Relaxed structures from a DFT study of interstitial H in amorphous In-Ga-Zn oxide (In:Ga:Zn = 2:1:1)

They can include metastable forms and reference structures, such as a clean host or a free molecule. Learned potentials proposed many of the starting structures, and made any amorphous part.

A periodic cell (Ga18HIn36O99Zn18, charge +1), relaxed in r2SCAN:
172
Lattice="12.9428 0 0 0 12.9428 0 0 0 12.9428" pbc="T T T"
O 3.263 5.786 0.018
O 1.802 2.646 0.196
O 9.133 4.104 0.177
O 6.924 8.899 0.236
O 2.394 12.537 0.439
O 10.111 1.015 0.53
In 12.344 9.316 0.527
Zn 5.451 10.114 0.75
In 3.605 1.341 0.814
O 10.028 8.764 0.76
O 12.219 3.022 0.87
In 1.35 6.363 0.936
Zn 6.989 7.133 0.897
Zn 8.454 9.94 0.887
In 4.921 4.933 1.108
O 3.624 9.545 1.28
O 11.163 11.313 1.328
O 6.041 11.808 1.384
Zn 2.567 11.205 1.808
Ga 0.891 2.904 1.921
O 12.46 7.701 1.949
Zn 9.383 12.364 1.9
In 7.059 2.065 1.97
Ga 8.724 4.587 1.958
In 10.828 2.095 2.136
O 10.729 5.208 2.077
O 5.448 6.855 2.071
O 0.772 10.321 2.055
O 6.733 4.194 2.217
O 8.292 6.416 2.222
In 10.297 7.272 2.213
O 1.004 4.739 2.278
O 5.062 1.705 2.372
O 2.38 2.044 2.726
Ga 12.343 11.555 2.689
O 8.996 2.907 2.765
O 3.782 4.722 2.84
O 2.28 7.089 2.816
O 8.389 10.643 2.775
O 7.807 0.326 2.871
In 4.138 8.216 2.993
Ga 6.733 11.62 3.065
O 0.329 0.087 3.173
Zn 12.126 4.678 3.332
In 0.928 8.659 3.279
O 10.566 0.375 3.372
O 12.427 2.74 3.442
O 5.474 9.852 3.45
O 3.087 12.124 3.433
Ga 2.16 5.335 3.607
In 6.37 5.793 3.676
Ga 2.011 0.591 3.813
In 4.269 2.99 3.807
O 11.624 10.513 4.017
O 10.18 7.809 4.249
In 9.589 10.08 4.41
In 8.86 1.035 4.561
O 0.124 5.756 4.605
O 2.79 9.252 4.583
O 5.048 7.183 4.71
In 12.138 1.005 4.813
In 4.149 10.983 4.837
O 6.053 12.113 4.762
Zn 6.207 8.729 4.943
O 5.431 4.406 5.102
O 7.917 5.473 5.096
O 0.205 8.607 5.144
O 2.531 4.498 5.189
Zn 11.75 7.232 5.189
O 7.261 2.26 5.264
O 1.291 1.349 5.418
O 4.07 1.751 5.438
O 7.992 9.13 5.447
Zn 8.731 7.181 5.457
O 8.815 11.983 5.502
Zn 5.836 0.961 5.555
O 10.419 1.842 5.702
Ga 12.461 10.304 5.777
Ga 7.071 3.988 5.932
O 12.599 12.154 6.041
In 4.151 5.807 6.227
Ga 2.101 8.668 6.263
O 5.415 9.921 6.347
Ga 0.725 5.62 6.378
O 10.702 9.914 6.388
O 3.121 11.936 6.411
In 2.505 2.79 6.507
O 2.197 6.804 6.473
In 7.149 11.077 6.558
Zn 1.379 12.666 6.636
Zn 10.137 11.769 6.923
O 12.166 6.641 6.996
O 0.808 9.769 7.163
O 9.02 7.41 7.383
O 5.984 12.879 7.408
Ga 10.009 1.841 7.495
O 0.934 4.173 7.548
O 5.371 6.976 7.502
O 3.723 4.196 7.659
O 6.906 4.428 7.736
Ga 4.098 12.774 7.728
Ga 5.022 8.806 7.828
O 3.218 9.003 7.783
Ga 9.652 9.103 7.751
O 10.627 0.216 7.993
O 2.726 1.189 7.978
O 8.231 1.848 8.043
Zn 12.785 8.151 8.009
O 8.703 10.674 8.038
O 10.433 3.457 8.2
In 7.267 6.642 8.373
Zn 5.297 3.624 8.657
Ga 6.982 0.783 8.85
Zn 10.57 6.475 8.766
Zn 8.534 3.729 8.869
Zn 2.319 4.834 8.868
O 11.008 8.591 8.888
O 6.464 9.134 8.853
O 12.925 1.711 8.967
In 2.1 10.319 8.989
O 3.896 11.554 9.044
In 12.231 3.762 9.16
O 0.385 11.517 9.345
O 5.585 1.83 9.43
O 8.921 5.635 9.389
Ga 1.743 1.521 9.513
In 11.831 0.051 9.612
O 12.196 5.795 9.598
O 0.849 8.598 9.652
Zn 8.741 10.999 10.021
O 7.587 12.618 10.218
H 9.208 0.455 10.306
O 1.537 3.224 10.338
In 12.177 9.912 10.261
O 2.444 5.917 10.387
O 6.651 6.792 10.357
O 4.681 4.227 10.479
O 10.641 11.334 10.466
O 9.996 0.92 10.665
O 7.781 3.393 10.736
O 2.294 0.43 10.832
In 0.521 6.879 10.867
In 6.505 8.98 10.94
O 8.661 9.189 10.879
In 4.084 12.118 11.006
In 4.7 6.24 11.074
O 11.293 3.401 11.204
O 4.487 8.257 11.236
O 2.477 10.711 11.203
In 5.854 2.564 11.435
In 8.023 5.42 11.373
O 11.696 8.346 11.621
O 12.626 0.408 11.688
O 5.643 10.841 11.728
In 2.802 4.073 11.789
Ga 9.869 8.216 11.851
Ga 1.241 12.154 11.888
In 9.238 2.328 11.991
In 0.05 2.418 11.956
O 4.971 0.651 12.131
O 12.836 10.847 12.147
O 9.681 6.433 12.162
In 2.96 9.033 12.283
O 0.157 5.462 12.427
In 10.831 12.254 12.396
In 6.888 12.504 12.432
O 6.303 5.688 12.636
O 1.227 8.071 12.672
O 7.333 1.667 12.847
In 11.129 4.902 12.772
O 4.453 3.178 12.936
O 8.753 11.649 12.938

A periodic cell (Ga18In36O99Zn18), relaxed in r2SCAN:
171
Lattice="12.9428 0 0 0 12.9428 0 0 0 12.9428" pbc="T T T"
O 4.45 3.167 0.006
O 3.273 5.777 0.039
O 8.714 11.628 0.003
O 1.793 2.634 0.188
O 9.144 4.055 0.161
O 6.921 8.888 0.269
In 12.327 9.333 0.533
O 2.43 12.514 0.455
O 10.003 1.006 0.651
In 3.61 1.324 0.82
O 10.023 8.761 0.774
Zn 5.445 10.105 0.79
O 12.207 2.991 0.867
In 1.357 6.363 0.945
Zn 6.987 7.117 0.901
Zn 8.451 9.933 0.905
In 4.921 4.916 1.128
O 3.611 9.524 1.303
O 11.172 11.329 1.284
O 6.022 11.813 1.411
Zn 2.56 11.19 1.827
Ga 0.884 2.888 1.909
Ga 8.729 4.572 1.938
Zn 9.37 12.375 1.908
In 7.074 2.059 1.964
O 12.457 7.706 1.954
O 10.734 5.203 2.07
O 5.449 6.841 2.087
O 0.759 10.33 2.077
In 10.821 2.098 2.169
O 6.731 4.185 2.226
O 8.296 6.398 2.225
In 10.298 7.267 2.22
O 1.004 4.724 2.273
O 5.072 1.701 2.376
O 2.377 2.036 2.724
Ga 12.313 11.569 2.683
O 8.992 2.923 2.8
O 2.274 7.079 2.83
O 8.387 10.657 2.792
O 7.796 0.336 2.908
O 3.77 4.71 2.856
In 4.135 8.199 3.009
Ga 6.731 11.635 3.082
O 0.311 0.1 3.156
Zn 12.13 4.675 3.327
In 0.927 8.661 3.279
O 10.566 0.36 3.412
O 3.075 12.121 3.448
O 12.427 2.741 3.453
O 5.466 9.841 3.461
Ga 2.143 5.322 3.618
In 6.385 5.788 3.686
Ga 1.989 0.584 3.81
In 4.275 2.976 3.812
O 11.6 10.514 4.012
O 10.178 7.801 4.26
In 9.58 10.098 4.435
In 8.862 1.042 4.587
O 0.142 5.75 4.597
O 2.788 9.246 4.593
O 5.054 7.176 4.724
In 12.132 0.997 4.835
In 4.145 10.977 4.843
O 6.043 12.108 4.778
Zn 6.204 8.729 4.953
O 5.434 4.404 5.109
O 7.918 5.485 5.12
O 0.196 8.614 5.141
O 2.521 4.498 5.207
Zn 11.756 7.227 5.189
O 7.265 2.265 5.295
O 1.292 1.356 5.418
O 4.082 1.76 5.459
Zn 8.735 7.194 5.486
O 7.987 9.137 5.457
O 8.8 11.991 5.535
Zn 5.846 0.961 5.582
O 10.418 1.876 5.709
Ga 12.451 10.305 5.782
Ga 7.073 3.995 5.948
O 12.654 12.141 5.996
In 4.147 5.797 6.236
Ga 2.092 8.669 6.273
Ga 0.74 5.61 6.379
O 5.412 9.912 6.364
O 10.693 9.928 6.413
O 3.129 11.933 6.413
In 2.505 2.784 6.519
O 2.201 6.806 6.467
In 7.137 11.08 6.59
Zn 1.391 12.683 6.668
O 12.184 6.631 6.982
Zn 10.101 11.772 6.98
O 0.794 9.757 7.173
O 9.003 7.436 7.409
O 5.993 12.884 7.417
Ga 10.024 1.829 7.513
O 5.356 6.957 7.522
O 0.933 4.161 7.551
O 3.726 4.183 7.67
Ga 4.111 12.769 7.727
O 6.915 4.426 7.752
Ga 5.009 8.791 7.838
O 3.21 9.007 7.791
Ga 9.65 9.121 7.801
O 10.767 0.235 7.921
O 2.698 1.158 7.972
Zn 12.788 8.128 8.024
O 8.252 1.804 8.074
O 8.695 10.694 8.078
O 10.43 3.455 8.211
In 7.26 6.669 8.408
Zn 5.306 3.621 8.668
Zn 10.563 6.494 8.823
Ga 7 0.762 8.902
Zn 8.535 3.721 8.872
Zn 2.323 4.786 8.908
O 11.015 8.567 8.901
O 6.465 9.078 8.86
In 2.089 10.337 8.991
O 3.914 11.54 9.032
O 12.919 1.722 9.066
In 12.232 3.775 9.163
O 0.381 11.549 9.347
O 5.588 1.83 9.43
O 8.921 5.635 9.403
Ga 1.749 1.498 9.534
O 12.223 5.817 9.582
In 11.766 0.074 9.688
O 0.861 8.591 9.655
Zn 8.752 11.115 10.089
O 7.378 12.506 10.245
O 1.613 3.227 10.313
In 12.21 9.908 10.28
O 2.455 5.915 10.404
O 6.664 6.781 10.395
O 4.696 4.224 10.492
O 10.656 11.261 10.478
O 7.779 3.38 10.728
O 2.33 0.416 10.841
O 10.115 0.816 10.827
In 0.534 6.881 10.885
O 8.659 9.2 10.89
In 6.515 8.985 10.96
In 4.116 12.107 10.99
In 4.705 6.231 11.093
O 11.349 3.45 11.182
O 2.512 10.705 11.185
O 4.497 8.243 11.253
In 5.85 2.555 11.441
In 8.032 5.392 11.392
O 11.695 8.328 11.635
O 12.692 0.367 11.789
In 2.806 4.066 11.81
O 5.604 10.8 11.783
In 9.239 2.251 11.937
In 0.039 2.388 11.94
Ga 9.864 8.218 11.856
Ga 1.271 12.136 11.909
O 4.964 0.646 12.137
O 12.925 10.78 12.137
O 9.676 6.43 12.184
In 2.969 9.042 12.287
O 0.163 5.463 12.442
In 10.752 12.336 12.372
In 6.865 12.493 12.441
O 6.308 5.662 12.657
O 1.246 8.063 12.68
O 7.316 1.665 12.844
In 11.133 4.886 12.774

A periodic cell (Ga18HIn36O99Zn18, charge -1), relaxed in r2SCAN:
172
Lattice="12.9428 0 0 0 12.9428 0 0 0 12.9428" pbc="T T T"
O 4.504 3.133 0.001
O 9.185 3.955 0.132
O 1.837 2.588 0.234
O 6.977 8.887 0.169
O 8.669 11.694 0.176
O 10.165 0.979 0.512
In 12.346 9.325 0.501
O 2.398 12.502 0.52
O 9.96 8.698 0.71
Zn 5.469 10.065 0.74
In 3.621 1.303 0.841
O 12.257 2.966 0.831
Zn 7.016 7.119 0.848
In 1.364 6.312 0.864
Zn 8.476 9.935 0.937
In 4.966 4.92 1.061
O 3.633 9.512 1.253
O 11.253 11.234 1.261
O 5.976 11.761 1.443
Ga 0.893 2.867 1.928
Ga 8.747 4.545 1.866
O 12.426 7.707 1.928
Zn 2.614 11.161 1.866
Zn 9.375 12.365 1.93
In 7.086 2.05 1.98
O 10.732 5.185 2.041
O 5.473 6.855 2.041
O 0.818 10.283 2.037
In 10.815 2.095 2.102
O 6.751 4.184 2.2
O 8.291 6.372 2.195
In 10.285 7.251 2.217
O 0.98 4.726 2.272
O 5.082 1.69 2.38
O 3.781 4.695 2.745
Ga 12.385 11.534 2.658
O 2.371 2.029 2.783
O 9.003 2.904 2.761
O 2.268 7.063 2.771
O 8.395 10.609 2.84
O 7.786 0.302 2.915
In 4.129 8.194 2.974
Ga 6.725 11.572 3.098
O 0.356 0.075 3.152
O 10.554 0.342 3.337
Zn 12.105 4.668 3.337
In 0.896 8.615 3.265
O 12.408 2.723 3.423
Ga 2.2 5.306 3.541
O 5.44 9.826 3.46
O 3.106 12.125 3.456
In 6.445 5.814 3.653
In 4.263 2.997 3.784
Ga 2.024 0.572 3.897
O 11.628 10.419 3.898
O 10.087 7.788 4.261
In 9.592 10.057 4.504
In 8.856 0.934 4.612
O 2.771 9.234 4.582
O 12.932 5.758 4.656
O 5.034 7.158 4.674
In 12.135 0.985 4.784
O 6.052 12.077 4.783
In 4.128 10.974 4.875
O 5.44 4.415 5.037
Zn 6.156 8.722 4.962
O 2.576 4.466 5.106
O 0.21 8.578 5.147
O 7.265 2.242 5.238
O 7.881 5.557 5.218
Zn 11.659 7.28 5.218
O 4.063 1.753 5.404
Zn 5.824 0.941 5.519
O 1.269 1.315 5.49
O 7.911 9.179 5.475
Zn 8.691 7.317 5.649
O 8.826 11.939 5.621
O 10.415 1.807 5.688
Ga 12.42 10.313 5.672
Ga 7.049 3.967 5.894
O 12.552 12.142 5.894
In 4.097 5.809 6.173
Ga 2.035 8.669 6.263
Ga 0.609 5.7 6.42
O 2.139 6.802 6.424
O 10.773 9.815 6.36
O 5.38 9.919 6.366
O 3.079 12.005 6.373
In 2.483 2.792 6.492
In 7.148 11.043 6.653
Zn 1.241 12.579 6.796
O 12.066 6.725 7.047
O 0.77 9.855 7.13
Zn 10.171 11.483 7.077
O 5.975 12.903 7.378
Ga 10.009 1.726 7.48
O 0.881 4.21 7.505
O 5.286 6.976 7.478
O 3.671 4.252 7.621
O 8.723 7.523 7.581
O 6.821 4.296 7.716
Ga 4.071 12.832 7.681
Ga 4.979 8.803 7.832
O 3.165 9.01 7.785
Zn 12.499 8.417 7.919
O 10.595 0.096 7.987
O 8.227 1.769 8.025
O 3.01 1.424 8.059
O 10.428 3.342 8.193
In 7.137 6.381 8.311
O 8.668 10.748 8.269
Zn 5.141 3.542 8.645
Ga 9.003 8.974 8.745
Ga 6.912 0.802 8.842
Zn 8.532 3.617 8.839
Zn 10.535 6.458 8.777
O 1.122 12.36 8.757
O 0.001 1.774 8.898
Zn 2.24 4.776 8.872
O 6.412 9.223 8.851
In 2.08 10.42 8.923
O 10.815 8.489 8.988
H 11.957 11.152 9.049
O 3.987 11.559 8.975
In 12.218 3.736 9.147
O 8.903 5.505 9.335
Ga 1.753 1.255 9.415
In 11.963 0.059 9.513
O 5.543 1.841 9.456
O 12.149 5.744 9.623
O 0.716 8.733 9.597
Zn 8.993 11.831 10.023
O 1.532 3.155 10.34
O 2.413 5.962 10.311
O 6.516 6.656 10.255
In 11.96 9.839 10.327
O 7.3 12.701 10.303
O 4.639 4.179 10.487
O 8.56 8.577 10.562
O 10.115 0.489 10.692
O 7.824 3.293 10.715
In 0.499 6.91 10.8
In 6.459 8.954 10.912
In 4.174 12.154 10.91
O 2.417 0.517 10.956
In 4.588 6.214 11.01
O 10.194 10.681 11.063
O 2.503 10.764 11.113
O 11.283 3.271 11.17
In 8.01 5.363 11.307
O 4.468 8.235 11.255
In 5.898 2.507 11.451
O 12.731 0.335 11.601
O 11.714 8.214 11.679
In 9.317 2.136 11.843
In 2.837 3.941 11.764
Ga 9.861 8.138 11.814
O 5.604 10.795 11.756
In 0.114 2.363 11.908
Ga 1.341 12.168 11.942
O 12.93 10.798 12.038
O 4.981 0.617 12.184
O 9.667 6.338 12.15
In 2.941 9.101 12.24
O 0.144 5.443 12.374
In 10.827 12.204 12.378
In 6.843 12.482 12.513
O 6.347 5.673 12.606
O 1.261 8.048 12.637
In 11.128 4.824 12.712
O 7.376 1.637 12.864
O 3.266 5.701 12.895

A periodic cell (Ga18HIn36O99Zn18, charge -1), relaxed in HSE06:
172
Lattice="12.9428 0 0 0 12.9428 0 0 0 12.9428" pbc="T T T"
O 1.852 2.582 0.223
O 9.233 3.929 0.169
O 6.963 8.888 0.186
O 8.676 11.69 0.173
In 12.365 9.324 0.497
O 2.423 12.495 0.512
O 10.134 0.979 0.563
O 9.918 8.66 0.714
Zn 5.463 10.083 0.738
In 3.639 1.297 0.817
O 12.28 2.925 0.84
In 1.398 6.284 0.842
Zn 7.012 7.116 0.863
Zn 8.468 9.937 0.948
In 4.988 4.9 1.038
O 3.631 9.508 1.244
O 11.285 11.223 1.222
O 6.009 11.767 1.433
Ga 0.904 2.86 1.923
Ga 8.764 4.55 1.877
O 12.408 7.746 1.938
Zn 2.615 11.16 1.87
Zn 9.356 12.398 1.937
In 7.097 2.057 1.971
O 10.75 5.2 2.041
O 5.465 6.832 2.046
In 10.814 2.113 2.116
O 0.826 10.27 2.055
O 6.756 4.179 2.188
O 8.302 6.362 2.197
In 10.289 7.252 2.234
O 0.996 4.72 2.27
O 5.088 1.699 2.352
Ga 12.388 11.516 2.641
O 3.803 4.659 2.716
O 2.37 2.016 2.773
O 9.009 2.92 2.778
O 2.279 7.05 2.752
O 8.403 10.642 2.843
O 7.78 0.334 2.937
In 4.135 8.188 2.964
Ga 6.736 11.603 3.094
O 0.345 0.053 3.166
Zn 12.119 4.66 3.348
In 0.91 8.593 3.256
O 10.542 0.378 3.353
O 12.405 2.716 3.431
Ga 2.245 5.288 3.507
O 5.412 9.822 3.458
O 3.097 12.12 3.465
In 6.432 5.796 3.647
In 4.277 2.979 3.767
Ga 2.014 0.567 3.885
O 11.602 10.464 3.906
O 10.083 7.798 4.262
In 9.587 10.06 4.5
In 8.866 0.947 4.632
O 2.777 9.218 4.581
O 12.886 5.761 4.68
O 5.028 7.144 4.66
In 12.135 0.973 4.781
O 6.044 12.072 4.774
In 4.125 10.966 4.868
O 5.436 4.41 5.023
Zn 6.13 8.726 4.959
O 2.582 4.481 5.089
O 0.207 8.606 5.121
O 7.863 5.566 5.205
Zn 11.663 7.299 5.223
O 7.278 2.246 5.255
O 4.072 1.774 5.396
O 7.899 9.186 5.435
Zn 5.83 0.943 5.525
O 1.274 1.314 5.477
O 8.818 11.944 5.615
Zn 8.679 7.332 5.65
Ga 12.413 10.328 5.664
O 10.432 1.716 5.767
Ga 7.043 3.976 5.887
O 12.523 12.157 5.934
In 4.086 5.813 6.163
Ga 2.03 8.669 6.259
O 10.775 9.815 6.347
Ga 0.592 5.707 6.426
O 2.126 6.805 6.422
O 5.385 9.923 6.376
O 3.084 12.003 6.356
In 2.489 2.799 6.473
In 7.148 11.04 6.622
Zn 1.246 12.58 6.787
O 12.063 6.745 7.057
O 0.769 9.851 7.119
Zn 10.154 11.471 7.067
O 5.957 12.911 7.372
Ga 9.996 1.677 7.547
O 0.876 4.208 7.497
O 5.274 6.98 7.457
O 3.663 4.257 7.603
O 8.674 7.558 7.585
O 6.818 4.318 7.705
Ga 4.056 12.829 7.672
Ga 4.969 8.803 7.834
O 3.158 9.022 7.783
Zn 12.481 8.44 7.923
O 2.989 1.422 8.039
O 8.207 1.781 8.031
O 10.457 0.019 8.151
O 10.433 3.295 8.235
O 8.618 10.728 8.231
In 7.119 6.397 8.303
Zn 5.141 3.573 8.642
O 1.139 12.354 8.746
Ga 6.882 0.817 8.83
Zn 8.532 3.624 8.841
Zn 10.549 6.465 8.79
Ga 8.981 8.985 8.77
O 12.923 1.746 8.945
Zn 2.232 4.772 8.865
O 6.375 9.185 8.893
In 2.072 10.418 8.921
O 10.794 8.499 9.001
H 12.071 11.136 9.029
O 3.976 11.574 8.975
In 12.213 3.717 9.173
O 8.895 5.52 9.31
Ga 1.75 1.236 9.409
O 5.537 1.869 9.454
In 11.97 0.022 9.555
O 12.167 5.731 9.617
O 0.704 8.725 9.601
Zn 9.056 11.98 9.893
O 6.501 6.638 10.244
O 1.541 3.136 10.344
O 2.41 5.966 10.303
In 11.963 9.84 10.34
O 7.325 12.739 10.285
O 4.635 4.194 10.486
O 8.566 8.614 10.605
O 10.137 0.599 10.746
O 7.823 3.318 10.738
In 0.503 6.903 10.793
O 2.41 0.492 10.948
In 6.453 8.956 10.938
O 10.253 10.835 10.944
In 4.174 12.142 10.907
In 4.574 6.215 11.008
O 2.532 10.744 11.103
O 11.336 3.289 11.196
In 7.987 5.38 11.271
O 4.482 8.215 11.322
In 5.91 2.496 11.439
O 12.733 0.303 11.626
In 2.857 3.909 11.748
O 11.692 8.235 11.692
O 5.619 10.806 11.748
Ga 9.852 8.086 11.837
In 9.308 2.162 11.882
In 0.126 2.329 11.912
Ga 1.353 12.145 11.945
O 0.052 10.746 12.031
O 9.665 6.29 12.113
O 4.991 0.606 12.161
In 2.932 9.095 12.242
O 0.126 5.477 12.388
In 10.777 12.238 12.387
In 6.862 12.477 12.482
O 6.361 5.678 12.605
O 1.275 8.021 12.636
In 11.141 4.816 12.72
O 7.37 1.633 12.864
O 4.523 3.119 12.919
O 3.273 5.657 12.883

A periodic cell (Ga18HIn36O99Zn18, charge +1), relaxed in r2SCAN:
172
Lattice="12.9428 0 0 0 12.9428 0 0 0 12.9428" pbc="T T T"
O 4.467 3.169 0.001
O 3.259 5.752 0.042
O 8.703 11.662 0.065
O 1.805 2.609 0.183
O 9.142 4.042 0.162
O 6.923 8.896 0.362
O 2.431 12.512 0.441
In 12.331 9.328 0.535
O 10.013 1.047 0.631
In 3.624 1.315 0.81
O 10.03 8.752 0.771
Zn 5.429 10.135 0.833
O 12.235 3.006 0.853
In 1.346 6.363 0.944
Zn 8.481 9.945 0.92
Zn 7.015 7.106 0.954
In 4.933 4.929 1.101
O 3.602 9.538 1.306
O 11.195 11.325 1.272
O 5.99 11.857 1.411
Zn 2.552 11.2 1.825
In 7.088 2.08 1.91
Ga 0.905 2.898 1.905
Ga 8.745 4.579 1.939
Zn 9.388 12.405 1.925
O 12.467 7.7 1.952
In 10.837 2.137 2.144
O 10.749 5.191 2.059
O 5.449 6.842 2.098
O 0.773 10.315 2.08
O 6.736 4.196 2.209
O 8.319 6.396 2.248
In 10.321 7.254 2.218
O 1.034 4.731 2.281
O 5.098 1.696 2.357
O 2.408 2.059 2.718
Ga 12.349 11.575 2.661
O 9.001 2.932 2.812
O 2.283 7.091 2.827
O 8.395 10.692 2.786
O 7.808 0.378 2.883
O 3.823 4.722 2.87
In 4.13 8.213 3.002
Ga 6.755 11.692 3.044
O 0.337 0.11 3.141
Zn 12.15 4.689 3.333
In 0.915 8.651 3.301
O 10.585 0.401 3.377
O 12.447 2.756 3.436
O 3.093 12.147 3.426
O 5.452 9.843 3.468
Ga 2.199 5.334 3.593
In 6.349 5.775 3.694
Ga 2.011 0.607 3.798
In 4.31 2.969 3.784
O 11.634 10.541 4.005
O 10.19 7.825 4.249
In 9.621 10.09 4.383
In 8.887 1.13 4.535
O 0.092 5.803 4.597
O 2.789 9.259 4.603
O 5.031 7.185 4.737
O 6.038 12.152 4.724
In 12.149 1.015 4.803
In 4.14 10.989 4.819
Zn 6.186 8.722 4.967
O 5.408 4.426 5.142
O 7.891 5.513 5.13
O 2.458 4.589 5.234
Zn 11.744 7.242 5.219
O 0.194 8.632 5.168
O 7.266 2.297 5.273
O 1.301 1.389 5.393
O 4.072 1.789 5.444
Zn 8.721 7.226 5.444
O 7.987 9.164 5.375
O 8.862 12.045 5.449
Zn 5.842 1.007 5.546
O 10.445 1.873 5.71
Ga 12.476 10.331 5.779
Ga 7.062 4.01 5.94
O 12.643 12.172 6.011
Ga 0.77 5.619 6.342
In 4.168 5.893 6.283
Ga 2.13 8.706 6.296
O 10.709 9.945 6.392
O 5.458 9.964 6.374
In 7.17 11.155 6.359
O 3.13 11.965 6.376
In 2.507 2.837 6.495
O 2.206 6.851 6.532
Zn 1.399 12.728 6.628
Zn 10.129 11.788 6.911
O 12.191 6.63 7.007
O 0.826 9.795 7.182
O 8.985 7.454 7.379
O 5.982 12.932 7.352
Ga 10.032 1.819 7.503
O 0.938 4.17 7.543
O 5.457 7.117 7.543
O 3.726 4.269 7.658
Ga 4.104 12.817 7.685
O 6.913 4.434 7.75
O 3.254 9.058 7.807
Ga 9.685 9.119 7.761
O 2.699 1.206 7.943
Ga 5.064 8.934 7.899
O 8.636 10.656 7.926
O 10.692 0.205 7.968
O 8.245 1.847 8.034
Zn 12.827 8.135 8.005
O 10.45 3.433 8.214
In 7.317 6.538 8.357
Zn 5.271 3.668 8.659
Ga 6.939 0.855 8.816
Zn 10.618 6.487 8.785
Zn 8.574 3.708 8.877
Zn 2.288 4.824 8.888
O 11.03 8.573 8.884
O 12.923 1.704 9.029
In 2.084 10.373 8.981
O 3.89 11.599 8.996
O 6.321 9.447 9.115
In 12.252 3.757 9.16
O 5.535 1.888 9.384
O 8.969 5.622 9.396
O 0.291 11.522 9.364
Ga 1.754 1.508 9.515
Zn 7.595 10.869 9.531
O 12.233 5.786 9.606
O 0.896 8.57 9.641
In 11.759 0.086 9.686
O 7.156 12.575 10.179
O 1.581 3.224 10.319
O 6.651 6.791 10.322
In 12.258 9.853 10.3
O 2.467 5.913 10.4
O 4.695 4.225 10.497
O 10.582 11.064 10.629
O 7.788 3.377 10.708
H 9.754 10.525 10.669
O 2.32 0.404 10.812
O 10.096 0.736 10.812
In 0.546 6.863 10.886
O 8.645 9.191 10.903
In 4.151 12.105 10.96
In 4.675 6.22 11.072
O 2.538 10.709 11.146
O 11.324 3.398 11.184
In 6.502 8.857 11.154
In 5.847 2.545 11.417
In 8.028 5.386 11.382
O 4.492 8.208 11.357
O 11.697 8.292 11.639
O 12.67 0.336 11.771
In 2.798 4.049 11.811
O 5.627 10.795 11.811
In 9.272 2.251 11.898
In 0.046 2.361 11.942
Ga 9.866 8.191 11.859
Ga 1.281 12.135 11.899
O 4.96 0.651 12.121
O 0.041 10.741 12.131
O 9.663 6.411 12.19
In 2.94 9.071 12.298
O 0.167 5.443 12.438
In 10.71 12.345 12.395
In 6.868 12.496 12.447
O 6.321 5.716 12.635
O 1.241 8.05 12.67
O 7.33 1.662 12.799
In 11.136 4.87 12.759
